Relaxed point defects in CoIr2 (Immm)

Each is one defect in a periodic cell, named by the atoms that it adds and removes. Nearby atoms may have rearranged, and its site needn't be the most stable one. Unless it was free, the lattice is the bulk crystal's, which may come from another functional.

Cu in place of one Co atom (Co18CuIr38, net moment 29.9 μB), relaxed in r2SCAN:
57
Lattice="-5.3606 0 7.9203 -6.7007 -5.5815 -3.9601 -1.3401 -9.3025 3.9601" pbc="T T T"
Ir -6.696 -9.3 -1.299
Ir -6.696 -5.579 -1.293
Co -8.041 -11.163 0.003
Co -8.035 -7.441 0.001
Co -5.356 -7.439 0.001
Co -5.357 -3.717 0.002
Co -2.683 -3.72 0.004
Ir -6.688 -13.008 1.31
Ir -9.379 -9.296 1.309
Ir -6.697 -9.3 1.304
Ir -4.015 -9.3 1.309
Ir -9.379 -5.578 1.308
Ir -6.698 -5.579 1.297
Ir -4.014 -5.583 1.308
Ir -1.346 -1.87 1.313
Ir -8.037 -11.161 2.659
Ir -5.362 -11.165 2.656
Ir -10.708 -7.453 2.651
Ir -8.032 -7.441 2.657
Ir -5.359 -7.439 2.659
Ir -2.684 -7.428 2.652
Ir -8.033 -3.718 2.657
Ir -5.357 -3.721 2.658
Ir -2.672 -3.716 2.656
Co -9.374 -13.021 3.964
Co -9.379 -9.301 3.962
Co -6.685 -9.302 3.962
Co -4.052 -9.3 3.961
Cu -12.057 -5.579 3.962
Co -9.34 -5.579 3.962
Co -6.707 -5.577 3.962
Co -4.015 -5.579 3.961
Co -4.019 -1.858 3.96
Ir -10.721 -11.164 5.268
Ir -8.036 -11.159 5.265
Ir -5.36 -11.161 5.267
Ir -10.708 -7.452 5.272
Ir -8.035 -7.441 5.264
Ir -5.361 -7.438 5.266
Ir -2.684 -7.426 5.272
Ir -8.03 -3.714 5.268
Ir -5.356 -3.718 5.264
Ir -12.046 -13.009 6.611
Ir -9.378 -9.296 6.616
Ir -6.695 -9.3 6.626
Ir -4.013 -9.301 6.616
Ir -9.377 -5.58 6.615
Ir -6.696 -5.579 6.62
Ir -4.014 -5.584 6.615
Ir -6.704 -1.871 6.614
Co -10.711 -11.159 7.919
Co -8.036 -11.161 7.921
Co -8.037 -7.441 7.922
Co -5.358 -7.439 7.923
Co -5.351 -3.716 7.92
Ir -6.696 -9.3 9.216
Ir -6.697 -5.579 9.223

Cu in place of one Ir atom (Co19CuIr37, net moment 32.3 μB), relaxed in r2SCAN:
57
Lattice="-5.3606 0 7.9203 -6.7007 -5.5815 -3.9601 -1.3401 -9.3025 3.9601" pbc="T T T"
Ir -6.701 -9.286 -1.308
Cu -6.7 -5.582 -1.305
Co -8.041 -11.165 -0.005
Co -8.044 -7.434 -0.003
Co -5.354 -7.433 0
Co -5.357 -3.73 -0.002
Co -2.67 -3.711 0.004
Ir -6.712 -13.018 1.303
Ir -9.384 -9.302 1.307
Ir -6.702 -9.301 1.302
Ir -4.024 -9.3 1.302
Ir -9.372 -5.581 1.298
Ir -6.702 -5.581 1.307
Ir -4.026 -5.582 1.297
Ir -4.015 -1.863 1.308
Ir -1.331 -1.865 1.304
Ir -8.038 -11.177 2.649
Ir -5.36 -11.163 2.662
Ir -10.721 -7.439 2.654
Ir -8.042 -7.447 2.655
Ir -5.36 -7.448 2.655
Ir -2.678 -7.444 2.653
Ir -8.044 -3.717 2.658
Ir -5.36 -3.718 2.65
Ir -2.681 -3.721 2.664
Co -9.384 -13.033 3.959
Co -9.391 -9.297 3.968
Co -6.702 -9.302 3.959
Co -4.007 -9.303 3.974
Co -9.392 -5.58 3.973
Co -6.704 -5.582 3.951
Co -4.013 -5.592 3.964
Co -4.021 -1.861 3.961
Ir -10.719 -11.165 5.267
Ir -8.046 -11.163 5.257
Ir -10.73 -7.449 5.266
Ir -8.049 -7.439 5.263
Ir -5.353 -7.442 5.265
Ir -2.673 -7.433 5.265
Ir -8.047 -3.72 5.266
Ir -5.358 -3.723 5.259
Ir -12.063 -13.027 6.614
Ir -9.371 -9.301 6.621
Ir -6.689 -9.304 6.612
Ir -4.005 -9.301 6.615
Ir -9.395 -5.581 6.614
Ir -6.713 -5.581 6.614
Ir -4.029 -5.586 6.623
Ir -6.698 -1.861 6.612
Co -10.734 -11.169 7.926
Co -8.036 -11.163 7.917
Co -8.036 -7.445 7.918
Co -5.365 -7.44 7.917
Co -5.363 -3.716 7.917
Co -5.359 0 7.915
Ir -6.7 -9.303 9.235
Ir -6.7 -5.58 9.227

Li in place of one Co atom (Co18Ir38Li, net moment 29.5 μB), relaxed in r2SCAN:
57
Lattice="-5.3606 0 7.9203 -6.7007 -5.5815 -3.9601 -1.3401 -9.3025 3.9601" pbc="T T T"
Ir -6.694 -9.298 -1.301
Ir -6.698 -5.58 -1.313
Co -8.041 -11.168 0.006
Co -8.036 -7.441 0.001
Co -5.357 -7.438 0.001
Co -5.355 -3.72 0.004
Co -2.682 -3.721 0.002
Ir -6.693 -13.012 1.303
Ir -9.377 -9.301 1.306
Ir -6.694 -9.302 1.302
Ir -4.005 -9.298 1.319
Ir -9.387 -5.578 1.313
Ir -6.701 -5.579 1.295
Ir -4.019 -5.581 1.3
Ir -4.017 -1.863 1.309
Ir -1.342 -1.867 1.305
Ir -8.036 -11.164 2.659
Ir -5.358 -11.163 2.66
Ir -10.711 -7.449 2.658
Ir -8.035 -7.445 2.657
Ir -5.357 -7.438 2.659
Ir -2.68 -7.431 2.658
Ir -8.036 -3.713 2.654
Ir -5.358 -3.719 2.66
Ir -2.674 -3.722 2.657
Co -9.374 -13.022 3.962
Co -9.38 -9.304 3.966
Co -6.684 -9.301 3.968
Co -4.061 -9.301 3.963
Li -12.057 -5.579 3.962
Co -9.33 -5.578 3.96
Co -6.707 -5.578 3.955
Co -4.014 -5.575 3.957
Co -4.019 -1.857 3.961
Ir -10.718 -11.157 5.266
Ir -8.035 -11.16 5.263
Ir -10.713 -7.448 5.265
Ir -8.036 -7.441 5.264
Ir -5.357 -7.434 5.267
Ir -2.682 -7.43 5.265
Ir -8.034 -3.716 5.263
Ir -5.356 -3.715 5.264
Ir -12.051 -13.012 6.618
Ir -9.374 -9.299 6.623
Ir -6.692 -9.3 6.629
Ir -4.006 -9.301 6.61
Ir -9.387 -5.581 6.604
Ir -6.699 -5.577 6.621
Ir -4.016 -5.577 6.617
Ir -6.699 -1.866 6.621
Co -10.712 -11.157 7.922
Co -8.038 -11.158 7.92
Co -8.036 -7.441 7.922
Co -5.357 -7.438 7.922
Co -5.351 -3.711 7.918
Ir -6.695 -9.299 9.237
Ir -6.698 -5.581 9.225

Li in place of one Ir atom (Co19Ir37Li, net moment 31.8 μB), relaxed in r2SCAN:
57
Lattice="-5.3606 0 7.9203 -6.7007 -5.5815 -3.9601 -1.3401 -9.3025 3.9601" pbc="T T T"
Ir -6.697 -9.267 -1.306
Li -6.696 -5.58 -1.321
Co -8.037 -11.162 -0.005
Co -8.057 -7.439 0.009
Co -5.335 -7.439 0.012
Co -5.336 -3.721 0.008
Co -2.666 -3.709 0.005
Ir -6.709 -13.023 1.308
Ir -9.377 -9.303 1.31
Ir -6.699 -9.301 1.306
Ir -4.019 -9.298 1.305
Ir -9.361 -5.579 1.29
Ir -6.698 -5.579 1.304
Ir -4.029 -5.579 1.288
Ir -4.011 -1.858 1.31
Ir -1.322 -1.855 1.311
Ir -8.034 -11.193 2.65
Ir -5.355 -11.164 2.663
Ir -10.716 -7.435 2.657
Ir -8.037 -7.443 2.657
Ir -5.356 -7.446 2.656
Ir -2.674 -7.439 2.655
Ir -8.04 -3.716 2.66
Ir -5.357 -3.716 2.65
Ir -2.678 -3.718 2.664
Co -9.396 -13.022 3.972
Co -9.385 -9.297 3.968
Co -6.697 -9.301 3.958
Co -3.994 -9.301 3.982
Co -9.394 -5.576 3.979
Co -6.701 -5.579 3.957
Co -4.011 -5.59 3.964
Co -4.016 -1.859 3.961
Ir -10.716 -11.158 5.27
Ir -8.045 -11.162 5.257
Ir -10.729 -7.438 5.271
Ir -8.045 -7.434 5.266
Ir -5.347 -7.442 5.269
Ir -2.665 -7.439 5.27
Ir -8.043 -3.719 5.269
Ir -5.351 -3.718 5.26
Ir -12.059 -13.026 6.617
Ir -9.366 -9.295 6.622
Ir -6.693 -9.3 6.615
Ir -3.999 -9.3 6.613
Ir -9.392 -5.579 6.61
Ir -6.7 -5.578 6.617
Ir -4.025 -5.587 6.623
Ir -6.693 -1.859 6.615
Co -10.73 -11.164 7.927
Co -8.032 -11.163 7.918
Co -8.032 -7.44 7.918
Co -5.361 -7.439 7.919
Co -5.354 -3.711 7.92
Ir -6.696 -9.301 9.233
Ir -6.694 -5.574 9.232
Co -6.694 -9.3 11.859

Al in place of one Co atom (AlCo18Ir38, net moment 29.4 μB), relaxed in r2SCAN:
57
Lattice="-5.3606 0 7.9203 -6.7007 -5.5815 -3.9601 -1.3401 -9.3025 3.9601" pbc="T T T"
Ir -6.694 -9.301 -1.3
Ir -6.698 -5.581 -1.278
Co -8.038 -11.169 0.005
Co -8.037 -7.443 0.004
Co -5.357 -7.439 0.003
Co -5.356 -3.719 0.006
Co -2.677 -3.717 0
Ir -6.691 -13.01 1.312
Ir -9.373 -9.309 1.303
Ir -6.693 -9.304 1.303
Ir -4.014 -9.298 1.31
Ir -9.379 -5.578 1.307
Ir -6.702 -5.578 1.312
Ir -4.022 -5.575 1.298
Ir -4.017 -1.865 1.31
Ir -1.346 -1.871 1.314
Ir -10.707 -7.453 2.65
Ir -2.684 -7.429 2.649
Ir -8.036 -11.162 2.661
Ir -5.353 -11.159 2.664
Ir -8.036 -7.447 2.656
Ir -5.355 -7.438 2.658
Ir -5.358 -3.719 2.662
Ir -2.678 -3.729 2.661
Co -9.376 -13.02 3.962
Co -9.38 -9.3 3.965
Co -6.689 -9.298 3.966
Co -4.068 -9.3 3.963
Al -12.057 -5.579 3.962
Co -9.324 -5.579 3.96
Co -6.702 -5.581 3.958
Co -4.015 -5.579 3.958
Co -4.016 -1.859 3.961
Ir -10.714 -11.15 5.262
Ir -8.034 -11.16 5.262
Ir -10.709 -7.451 5.274
Ir -8.037 -7.441 5.265
Ir -5.357 -7.432 5.267
Ir -2.686 -7.426 5.273
Ir -8.039 -3.72 5.26
Ir -5.356 -3.717 5.263
Ir -12.046 -13.008 6.609
Ir -9.377 -13.014 6.614
Ir -9.37 -9.304 6.625
Ir -6.691 -9.301 6.611
Ir -4.013 -9.301 6.617
Ir -9.379 -5.581 6.614
Ir -6.7 -5.576 6.621
Ir -4.02 -5.57 6.621
Ir -6.701 -1.869 6.612
Co -10.717 -11.162 7.923
Co -8.038 -11.16 7.918
Co -8.036 -7.441 7.921
Co -5.356 -7.437 7.919
Co -5.354 -3.71 7.919
Ir -6.695 -9.299 9.202
Ir -6.698 -5.578 9.224

Al in place of one Ir atom (AlCo19Ir37, net moment 31.3 μB), relaxed in r2SCAN:
57
Lattice="-5.3606 0 7.9203 -6.7007 -5.5815 -3.9601 -1.3401 -9.3025 3.9601" pbc="T T T"
Ir -6.696 -9.286 -1.302
Al -6.697 -5.579 -1.318
Co -8.036 -11.165 0
Co -8.066 -7.455 0.016
Co -5.329 -7.453 0.017
Co -5.329 -3.705 0.013
Co -2.671 -3.714 0.002
Ir -6.705 -13.025 1.313
Ir -9.376 -9.304 1.307
Ir -6.698 -9.303 1.309
Ir -4.017 -9.298 1.305
Ir -9.369 -5.58 1.301
Ir -6.699 -5.579 1.259
Ir -4.024 -5.579 1.297
Ir -1.325 -1.856 1.317
Ir -8.034 -11.177 2.656
Ir -5.351 -11.165 2.664
Ir -10.717 -7.44 2.654
Ir -8.034 -7.442 2.657
Ir -5.358 -7.445 2.655
Ir -2.675 -7.437 2.654
Ir -8.037 -3.716 2.658
Ir -5.359 -3.715 2.651
Ir -2.681 -3.719 2.664
Co -9.404 -13.005 3.978
Co -9.378 -9.299 3.965
Co -6.695 -9.3 3.958
Co -4.002 -9.299 3.978
Co -9.382 -5.577 3.971
Co -6.7 -5.579 3.952
Co -4.021 -5.587 3.96
Co -4.018 -1.859 3.96
Ir -10.716 -11.155 5.267
Ir -8.044 -11.162 5.26
Ir -5.352 -11.159 5.27
Ir -10.726 -7.438 5.274
Ir -8.043 -7.433 5.266
Ir -5.347 -7.441 5.269
Ir -2.667 -7.442 5.275
Ir -8.042 -3.721 5.268
Ir -5.352 -3.715 5.261
Ir -12.058 -13.023 6.615
Ir -9.366 -9.294 6.622
Ir -6.7 -9.298 6.618
Ir -4.015 -9.3 6.618
Ir -9.379 -5.58 6.617
Ir -6.692 -5.578 6.617
Ir -4.024 -5.582 6.622
Ir -6.696 -1.86 6.612
Co -10.723 -11.162 7.926
Co -8.033 -11.165 7.917
Co -8.033 -7.44 7.918
Co -5.362 -7.44 7.92
Co -5.353 -3.709 7.924
Ir -6.696 -9.301 9.232
Ir -6.695 -5.575 9.233
Co -6.695 -9.299 11.844

Bi in place of one Co atom (BiCo18Ir38, net moment 29.8 μB), relaxed in r2SCAN:
57
Lattice="-5.3606 0 7.9203 -6.7007 -5.5815 -3.9601 -1.3401 -9.3025 3.9601" pbc="T T T"
Ir -6.699 -9.32 -1.283
Ir -6.704 -5.585 -1.186
Co -8.042 -11.177 0.004
Co -8.049 -7.448 0.009
Co -5.356 -7.446 0.009
Co -5.364 -3.715 0.008
Co -2.693 -3.722 -0.005
Bi 0 0 0
Ir -9.364 -9.327 1.289
Ir -6.695 -9.31 1.303
Ir -4.013 -9.3 1.317
Ir -9.387 -5.581 1.31
Ir -6.709 -5.578 1.343
Ir -4.04 -5.563 1.283
Ir -4.024 -1.87 1.311
Ir -6.667 -12.949 1.35
Ir -1.383 -1.942 1.358
Ir -10.679 -7.523 2.603
Ir -2.718 -7.362 2.602
Ir -8.041 -11.148 2.672
Ir -5.352 -11.146 2.671
Ir -8.036 -7.454 2.651
Ir -5.363 -7.441 2.655
Ir -5.366 -3.725 2.659
Ir -2.695 -3.749 2.669
Co -9.389 -13.019 3.966
Co -9.376 -9.301 3.966
Co -6.698 -9.294 3.96
Co -4.148 -9.296 3.969
Co -9.253 -5.588 3.951
Co -6.704 -5.59 3.961
Co -4.025 -5.583 3.954
Co -4.013 -1.865 3.954
Ir -8.05 -3.738 5.249
Ir -5.361 -3.736 5.249
Ir -8.036 -11.159 5.262
Ir -10.707 -11.135 5.251
Ir -10.683 -7.522 5.318
Ir -8.038 -7.443 5.265
Ir -5.366 -7.43 5.269
Ir -2.722 -7.362 5.317
Ir -9.377 -13.014 6.61
Ir -12.019 -12.942 6.562
Ir -9.361 -9.321 6.638
Ir -6.692 -9.306 6.577
Ir -4.014 -9.303 6.61
Ir -9.389 -5.584 6.603
Ir -6.707 -5.574 6.617
Ir -4.038 -5.557 6.631
Ir -6.734 -1.935 6.57
Co -10.709 -11.162 7.925
Co -8.037 -11.169 7.912
Co -8.045 -7.439 7.911
Co -5.353 -7.436 7.911
Co -5.359 -3.707 7.916
Ir -6.697 -9.299 9.106
Ir -6.702 -5.564 9.204

Bi in place of one Ir atom (BiCo19Ir37, net moment 31.4 μB), relaxed in r2SCAN:
57
Lattice="-5.3606 0 7.9203 -6.7007 -5.5815 -3.9601 -1.3401 -9.3025 3.9601" pbc="T T T"
Ir -6.702 -9.285 -1.298
Bi -6.696 -5.579 -1.275
Co -8.033 -11.158 -0.009
Co -5.278 -3.661 0.043
Co -2.681 -3.726 -0.004
Co -8.125 -7.503 0.052
Co -5.275 -7.504 0.051
Ir -6.659 -12.955 1.262
Ir -9.378 -9.318 1.31
Ir -6.696 -9.305 1.308
Ir -4.005 -9.304 1.314
Ir -9.365 -5.58 1.307
Ir -4.032 -5.582 1.295
Ir -1.368 -1.924 1.269
Ir -6.7 -5.583 1.402
Ir -10.715 -7.446 2.639
Ir -2.672 -7.436 2.637
Ir -8.031 -11.178 2.661
Ir -5.342 -11.155 2.668
Ir -8.042 -7.461 2.665
Ir -5.35 -7.461 2.663
Ir -5.355 -3.702 2.66
Ir -2.688 -3.728 2.669
Co -9.463 -12.956 4.013
Co -9.368 -9.316 3.963
Co -6.694 -9.306 3.955
Co -3.99 -9.298 3.983
Co -9.389 -5.578 3.97
Co -6.703 -5.578 3.968
Co -4.037 -5.58 3.954
Co -4.015 -1.856 3.961
Ir -10.684 -7.506 5.224
Ir -2.707 -7.372 5.223
Ir -8.046 -11.165 5.259
Ir -5.36 -11.157 5.269
Ir -10.726 -11.143 5.271
Ir -8.035 -7.446 5.26
Ir -5.357 -7.438 5.264
Ir -8.03 -3.709 5.26
Ir -5.351 -3.71 5.259
Ir -12.061 -13.013 6.597
Ir -9.387 -13.002 6.625
Ir -9.364 -9.303 6.628
Ir -6.711 -9.298 6.617
Ir -4.092 -9.297 6.615
Ir -9.299 -5.58 6.605
Ir -6.681 -5.576 6.613
Ir -4.029 -5.574 6.625
Ir -6.688 -1.862 6.598
Co -8.029 -11.161 7.913
Co -10.712 -11.144 7.921
Co -8.035 -7.439 7.914
Co -5.363 -7.438 7.917
Co -5.354 -3.717 7.919
Ir -6.691 -9.3 9.225
Ir -6.7 -5.572 9.227
Co -6.691 -9.297 11.793

Mo in place of one Co atom (Co18Ir38Mo, net moment 28.7 μB), relaxed in r2SCAN:
57
Lattice="-5.3606 0 7.9203 -6.7007 -5.5815 -3.9601 -1.3401 -9.3025 3.9601" pbc="T T T"
Ir -6.695 -9.306 -1.3
Ir -6.697 -5.58 -1.274
Co -8.031 -11.168 0.001
Co -8.041 -7.442 0.007
Co -5.355 -7.442 0.006
Co -5.356 -3.714 0.004
Co -2.677 -3.718 -0.005
Ir -6.691 -13.011 1.317
Ir -9.367 -9.321 1.294
Ir -6.692 -9.303 1.305
Ir -4.017 -9.298 1.301
Ir -9.375 -5.579 1.299
Ir -6.701 -5.576 1.331
Ir -4.028 -5.562 1.292
Ir -4.011 -1.863 1.311
Ir -1.344 -1.872 1.32
Ir -10.708 -7.455 2.644
Ir -2.683 -7.427 2.646
Ir -8.035 -11.155 2.659
Ir -5.344 -11.146 2.668
Ir -8.04 -7.444 2.653
Ir -5.353 -7.439 2.656
Ir -5.359 -3.719 2.661
Ir -2.685 -3.74 2.667
Co -9.382 -13.017 3.964
Co -9.368 -9.297 3.962
Co -6.7 -9.295 3.959
Co -4.025 -9.297 3.966
Mo -12.056 -5.579 3.961
Co -9.366 -5.582 3.958
Co -6.69 -5.584 3.965
Co -4.025 -5.582 3.96
Co -4.011 -1.862 3.96
Ir -8.034 -11.16 5.263
Ir -10.708 -11.139 5.256
Ir -10.71 -7.452 5.278
Ir -8.04 -7.44 5.268
Ir -5.352 -7.435 5.271
Ir -2.684 -7.424 5.279
Ir -8.049 -3.733 5.256
Ir -5.357 -3.723 5.265
Ir -12.048 -13.008 6.603
Ir -9.382 -13.017 6.612
Ir -9.365 -9.317 6.632
Ir -6.691 -9.303 6.593
Ir -4.017 -9.3 6.625
Ir -9.376 -5.582 6.622
Ir -6.701 -5.576 6.619
Ir -4.026 -5.558 6.629
Ir -6.702 -1.869 6.606
Co -10.716 -11.161 7.928
Co -8.038 -11.166 7.919
Co -8.038 -7.437 7.917
Co -5.352 -7.438 7.916
Co -5.362 -3.711 7.922
Ir -6.696 -9.299 9.197
Ir -6.697 -5.572 9.224

Mo in place of one Ir atom (Co19Ir37Mo, net moment 30.7 μB), relaxed in r2SCAN:
57
Lattice="-5.3606 0 7.9203 -6.7007 -5.5815 -3.9601 -1.3401 -9.3025 3.9601" pbc="T T T"
Ir -6.699 -9.297 -1.301
Mo -6.701 -5.582 -1.316
Co -8.04 -11.164 0.001
Co -8.058 -7.458 0.011
Co -5.346 -7.454 0.01
Co -5.349 -3.708 0.008
Co -2.691 -3.731 -0.007
Ir -6.708 -13.039 1.315
Ir -9.381 -9.312 1.305
Ir -6.701 -9.31 1.309
Ir -4.016 -9.303 1.309
Ir -9.379 -5.583 1.301
Ir -6.703 -5.582 1.25
Ir -4.026 -5.581 1.295
Ir -1.332 -1.847 1.319
Ir -8.041 -11.172 2.657
Ir -5.354 -11.167 2.659
Ir -10.719 -7.445 2.655
Ir -8.037 -7.442 2.658
Ir -5.362 -7.444 2.657
Ir -2.682 -7.435 2.656
Ir -8.04 -3.721 2.657
Ir -5.364 -3.72 2.655
Ir -2.686 -3.722 2.656
Co -4.043 -5.574 3.948
Co -9.397 -13.011 3.971
Co -9.365 -9.315 3.951
Co -6.697 -9.304 3.957
Co -4.016 -9.301 3.967
Co -9.379 -5.581 3.957
Co -6.704 -5.581 3.976
Co -4.023 -1.859 3.959
Ir -10.725 -11.151 5.266
Ir -8.044 -11.164 5.263
Ir -5.359 -11.157 5.268
Ir -2.672 -7.459 5.276
Ir -10.73 -7.426 5.274
Ir -8.042 -7.437 5.266
Ir -5.358 -7.445 5.267
Ir -8.042 -3.725 5.266
Ir -5.359 -3.715 5.264
Ir -12.059 -13.022 6.615
Ir -9.38 -9.298 6.617
Ir -6.72 -9.3 6.622
Ir -4.02 -9.305 6.614
Ir -9.383 -5.583 6.613
Ir -6.68 -5.582 6.618
Ir -4.02 -5.584 6.617
Ir -6.702 -1.865 6.616
Co -10.704 -11.15 7.914
Co -8.039 -11.168 7.917
Co -8.037 -7.438 7.919
Co -5.364 -7.443 7.921
Co -5.359 -3.715 7.924
Ir -6.701 -9.302 9.222
Ir -6.7 -5.578 9.23
Co -6.701 -9.301 11.854
